Relaxed structures: Pmc21 AlInN2(010) [wurtzite (10-10)] on P63mc ZnO(0001)B

2 cells of AlInN2(010) on 4 of ZnO(0001)B, with [101] along [11-20]; the film is strained by +4.3% and −1.7% in the plane and −0.5% along its normal. The learned potential PET-MAD placed the film on the substrate, for up to three pairs of terminations. DFT then relaxed up to 6 Å on each side of the interface, with the rest of the substrate held and the rest of the film rigid, and the same atoms of each slab alone.

The interface (16 Al, 16 In, 32 N, 36 O and 36 Zn atoms), relaxed in r2SCAN+rVV10:
136
Lattice="6.4641 0 0 3.232 5.5981 0 0 0 57.6" pbc="T T F"
Zn 3.262 1.895 6.61
Zn 6.437 1.898 6.615
Zn 4.85 4.635 6.614
O 1.617 0.942 6.869
O 4.85 0.963 6.882
O 3.241 3.739 6.882
O 6.46 3.741 6.886
Zn 4.848 0.887 8.817
Zn 3.189 3.76 8.82
Zn 6.507 3.761 8.823
Zn 1.617 0.937 8.954
O 3.239 1.874 9.496
O 6.459 1.873 9.496
O 4.848 4.663 9.497
O 8.081 4.67 9.535
Zn 3.232 1.866 11.471
Zn 6.464 1.866 11.471
Zn 4.848 4.665 11.471
Zn 8.08 4.665 11.471
O 1.616 0.933 12.097
O 4.848 0.933 12.097
O 3.232 3.732 12.097
O 6.464 3.732 12.097
Zn 1.616 0.933 14.072
Zn 4.848 0.933 14.072
Zn 3.232 3.732 14.072
Zn 6.464 3.732 14.072
O 3.232 1.866 14.698
O 6.464 1.866 14.698
O 4.848 4.665 14.698
O 8.08 4.665 14.698
Zn 3.232 1.866 16.673
Zn 6.464 1.866 16.673
Zn 4.848 4.665 16.673
Zn 8.08 4.665 16.673
O 1.616 0.933 17.299
O 4.848 0.933 17.299
O 3.232 3.732 17.299
O 6.464 3.732 17.299
Zn 1.616 0.933 19.274
Zn 4.848 0.933 19.274
Zn 3.232 3.732 19.274
Zn 6.464 3.732 19.274
O 3.232 1.866 19.899
O 6.464 1.866 19.899
O 4.848 4.665 19.899
O 8.08 4.665 19.899
Zn 3.232 1.866 21.875
Zn 6.464 1.866 21.875
Zn 4.848 4.665 21.875
Zn 8.08 4.665 21.875
O 1.616 0.933 22.5
O 4.848 0.933 22.5
O 3.232 3.732 22.5
O 6.464 3.732 22.5
Zn 4.896 0.904 24.417
Zn 1.603 0.878 24.493
Zn 3.272 3.77 24.493
Zn 6.393 3.772 24.474
O 3.264 1.847 24.979
O 6.447 1.889 25.143
O 4.838 4.67 25.121
O 8.051 4.667 25.143
Zn 3.484 1.72 26.845
Zn 6.479 1.861 27.053
Zn 8.091 4.653 27.053
O 1.735 1.003 27.568
O 3.231 3.592 27.568
O 4.952 0.872 27.928
O 6.827 3.522 28.195
Zn 4.502 4.864 28.212
Zn 2.09 2.525 28.786
In 4.79 0.966 30.099
N 4.533 4.846 30.24
In 6.382 3.779 30.296
N 2.928 2.04 30.411
Al 1.61 0.901 31.139
Al 3.256 3.752 31.139
N 6.39 1.865 31.235
N 8.043 4.729 31.235
N 2.371 0.475 32.829
N 4.006 3.305 32.829
Al 5.651 2.321 32.952
Al 7.279 5.14 32.952
N 5.346 0.645 33.821
N 6.97 3.44 33.8
In 2.423 2.331 33.892
In 4.03 5.136 33.918
In 4.846 0.935 35.904
In 6.462 3.734 35.904
N 2.92 2.039 35.981
N 4.536 4.839 35.981
Al 1.618 0.928 36.847
Al 3.234 3.727 36.847
N 6.419 1.899 37.001
N 8.035 4.698 37.001
N 2.379 0.497 38.528
N 3.995 3.296 38.528
Al 5.658 2.328 38.682
Al 7.274 5.127 38.682
N 5.345 0.64 39.549
N 6.961 3.439 39.549
In 2.423 2.332 39.628
In 4.039 5.131 39.628
In 4.846 0.935 41.637
In 6.462 3.734 41.637
N 2.92 2.039 41.714
N 4.536 4.839 41.714
Al 1.618 0.928 42.581
Al 3.234 3.727 42.581
N 6.419 1.899 42.734
N 8.035 4.698 42.734
N 2.379 0.497 44.261
N 3.995 3.296 44.261
Al 5.658 2.328 44.416
Al 7.274 5.127 44.416
N 5.345 0.64 45.283
N 6.961 3.439 45.283
In 2.423 2.332 45.361
In 4.039 5.131 45.361
In 4.864 0.923 47.377
N 2.937 2.036 47.435
In 6.48 3.722 47.377
N 4.553 4.835 47.435
Al 1.62 0.931 48.25
Al 3.236 3.73 48.25
N 6.428 1.887 48.47
N 8.043 4.686 48.47
N 2.36 0.503 49.994
N 3.976 3.302 49.994
Al 5.644 2.339 50.229
Al 7.26 5.138 50.229
In 2.212 2.455 50.807
In 3.828 5.254 50.807
N 5.298 0.672 51.001
N 6.914 3.471 51.001

The strained slab of Pmc21 AlInN2(010) [wurtzite (10-10)] alone (16 Al, 16 In and 32 N atoms), relaxed in r2SCAN+rVV10:
64
Lattice="6.4641 0 0 3.232 5.5981 0 0 0 34.56" pbc="T T F"
N 2.888 2.065 6.911
N 4.504 4.864 6.91
In 4.659 1.043 7.079
In 6.275 3.842 7.079
Al 1.618 0.932 7.674
Al 3.234 3.731 7.674
N 6.412 1.897 7.914
N 8.028 4.696 7.914
N 2.394 0.484 9.443
N 4.01 3.283 9.443
Al 5.664 2.329 9.649
Al 7.28 5.128 9.649
N 5.366 0.635 10.473
In 2.444 2.321 10.525
N 6.982 3.434 10.473
In 4.06 5.12 10.525
In 4.853 0.932 12.552
N 2.926 2.036 12.629
In 6.469 3.731 12.552
N 4.543 4.835 12.629
Al 1.625 0.924 13.496
Al 3.241 3.723 13.496
N 6.426 1.895 13.649
N 8.042 4.694 13.649
N 2.386 0.494 15.176
N 4.002 3.293 15.176
Al 5.665 2.324 15.33
Al 7.281 5.123 15.33
N 5.352 0.637 16.198
N 6.968 3.436 16.198
In 2.43 2.329 16.276
In 4.046 5.128 16.276
In 4.853 0.932 18.285
In 6.469 3.731 18.285
N 2.926 2.036 18.362
N 4.543 4.835 18.362
Al 1.625 0.924 19.229
Al 3.241 3.723 19.229
N 6.426 1.895 19.382
N 8.042 4.694 19.382
N 2.386 0.494 20.909
N 4.002 3.293 20.909
Al 5.665 2.324 21.064
Al 7.281 5.123 21.064
N 5.352 0.637 21.931
N 6.968 3.436 21.931
In 2.43 2.329 22.009
In 4.046 5.128 22.009
In 4.87 0.919 24.026
In 6.486 3.718 24.026
N 2.944 2.033 24.083
N 4.56 4.832 24.083
Al 1.627 0.928 24.898
Al 3.243 3.727 24.898
N 6.434 1.883 25.119
N 8.05 4.683 25.119
N 2.367 0.5 26.642
N 3.983 3.299 26.642
Al 5.65 2.336 26.877
Al 7.266 5.135 26.877
In 2.219 2.451 27.455
In 3.834 5.25 27.455
N 5.305 0.669 27.649
N 6.921 3.468 27.649

The interface (16 Al, 16 In, 32 N, 36 O and 36 Zn atoms), relaxed in r2SCAN+rVV10:
136
Lattice="6.4641 0 0 3.232 5.5981 0 0 0 60.48" pbc="T T F"
O 6.467 0.006 7.684
Zn 1.461 0.849 8.711
Zn 5.008 0.847 8.709
Zn 3.236 3.92 8.707
O 3.234 1.876 9.142
Zn 6.466 3.741 9.346
O 6.465 1.903 9.603
O 4.874 4.66 9.607
O 8.056 4.659 9.605
Zn 3.234 1.869 11.222
Zn 6.466 1.839 11.552
Zn 4.822 4.685 11.557
Zn 8.108 4.684 11.554
O 1.668 0.968 12.088
O 4.8 0.967 12.087
O 3.234 3.676 12.087
O 6.465 3.735 12.124
Zn 1.616 0.933 14.067
Zn 4.848 0.933 14.067
Zn 3.232 3.732 14.067
Zn 6.464 3.732 14.067
O 3.232 1.866 14.693
O 6.464 1.866 14.693
O 4.848 4.665 14.693
O 8.08 4.665 14.693
Zn 3.232 1.866 16.668
Zn 6.464 1.866 16.668
Zn 4.848 4.665 16.668
Zn 8.08 4.665 16.668
O 1.616 0.933 17.293
O 4.848 0.933 17.293
O 3.232 3.732 17.293
O 6.464 3.732 17.293
Zn 1.616 0.933 19.269
Zn 4.848 0.933 19.269
Zn 3.232 3.732 19.269
Zn 6.464 3.732 19.269
O 3.232 1.866 19.894
O 6.464 1.866 19.894
O 4.848 4.665 19.894
O 8.08 4.665 19.894
Zn 3.232 1.866 21.87
Zn 6.464 1.866 21.87
Zn 4.848 4.665 21.87
Zn 8.08 4.665 21.87
O 1.616 0.933 22.495
O 4.848 0.933 22.495
O 3.232 3.732 22.495
O 6.464 3.732 22.495
Zn 1.616 0.933 24.471
Zn 4.848 0.933 24.471
Zn 3.232 3.732 24.471
Zn 6.464 3.732 24.471
O 3.232 1.866 25.096
O 6.464 1.866 25.096
O 4.848 4.665 25.096
O 8.08 4.665 25.096
Zn 3.323 1.792 27.001
Zn 4.955 4.618 27.002
Zn 8.03 4.691 27.067
Zn 6.436 1.879 27.288
O 1.669 0.899 27.456
O 3.241 3.725 27.515
O 4.792 0.873 27.905
O 6.486 3.805 27.906
Zn 3.575 3.526 29.317
Zn 1.789 0.826 29.364
O 6.639 1.759 29.67
Zn 4.97 0.946 30.032
Zn 6.508 3.611 30.033
O 3.185 1.916 30.218
O 4.775 4.67 30.218
N 5.323 0.602 32.006
N 6.981 3.473 32.007
In 2.359 2.359 32.131
In 3.978 5.161 32.131
Al 5.674 2.314 32.852
Al 7.28 5.118 32.893
N 2.392 0.477 33.115
N 4.022 3.268 33.111
N 6.44 1.87 34.567
N 8.056 4.669 34.598
Al 1.637 0.912 34.791
Al 3.256 3.709 34.79
N 2.936 2.028 35.641
N 4.553 4.827 35.641
In 4.861 0.92 35.687
In 6.474 3.712 35.687
In 2.428 2.323 37.71
In 4.044 5.122 37.71
N 5.349 0.628 37.787
N 6.965 3.427 37.787
Al 5.664 2.315 38.654
Al 7.28 5.114 38.654
N 2.384 0.487 38.807
N 4 3.287 38.807
N 6.425 1.885 40.334
N 8.041 4.684 40.334
Al 1.624 0.917 40.489
Al 3.24 3.716 40.489
In 4.852 0.921 41.434
N 2.927 2.028 41.356
In 6.468 3.72 41.434
N 4.543 4.827 41.356
In 2.428 2.323 43.443
In 4.044 5.122 43.443
N 5.349 0.628 43.52
N 6.965 3.427 43.52
Al 5.664 2.315 44.387
Al 7.28 5.114 44.387
N 2.384 0.487 44.54
N 4 3.287 44.54
N 6.425 1.885 46.067
N 8.041 4.684 46.067
Al 1.624 0.917 46.222
Al 3.24 3.716 46.222
N 2.927 2.028 47.089
N 4.543 4.827 47.089
In 4.852 0.921 47.167
In 6.468 3.72 47.167
N 5.367 0.625 49.242
In 2.445 2.311 49.184
N 6.983 3.424 49.242
In 4.061 5.11 49.184
Al 5.665 2.319 50.056
Al 7.281 5.118 50.056
N 2.393 0.476 50.277
N 4.009 3.275 50.277
N 6.406 1.891 51.8
N 8.022 4.69 51.8
Al 1.609 0.928 52.035
Al 3.225 3.727 52.035
In 4.641 1.044 52.613
In 6.257 3.843 52.613
N 2.88 2.06 52.807
N 4.496 4.859 52.807
